Relaxed crystal structures

YMg7 (Cmcm), relaxed in r2SCAN:
{"group": "Cmcm", "cell": {"a": 6.668, "b": 22.319, "c": 5.158}, "sites": [["Y", "4c", 0, 0.0751, 0.25], ["Mg", "4c", 0, 0.3328, 0.25], ["Mg", "4c", 0, 0.5847, 0.25], ["Mg", "4c", 0, 0.8294, 0.25], ["Mg", "8g", 0.2424, 0.2068, 0.25], ["Mg", "8g", 0.2326, 0.4557, 0.25]]}

YMg7 (Cmcm), no spin, relaxed in r2SCAN:
{"group": "Cmcm", "cell": {"a": 6.585, "b": 22.463, "c": 5.134}, "sites": [["Y", "4c", 0, 0.2109, 0.25], ["Mg", "4c", 0, 0.4606, 0.25], ["Mg", "4c", 0, 0.6995, 0.25], ["Mg", "4c", 0, 0.9554, 0.25], ["Mg", "8g", 0.2495, 0.0787, 0.25], ["Mg", "8g", 0.2449, 0.3386, 0.25]]}

YMg5 (P21/m), relaxed in r2SCAN:
{"group": "P2_1/m", "cell": {"a": 6.667, "b": 5.136, "c": 8.646, "beta": 101.33}, "sites": [["Y", "2e", 0.2135, 0.25, 0.8906], ["Mg", "2e", 0.7105, 0.25, 0.8703], ["Mg", "2e", 0.553, 0.25, 0.2266], ["Mg", "2e", 0.0724, 0.25, 0.2334], ["Mg", "2e", 0.8828, 0.25, 0.5357], ["Mg", "2e", 0.3924, 0.25, 0.5577]]}
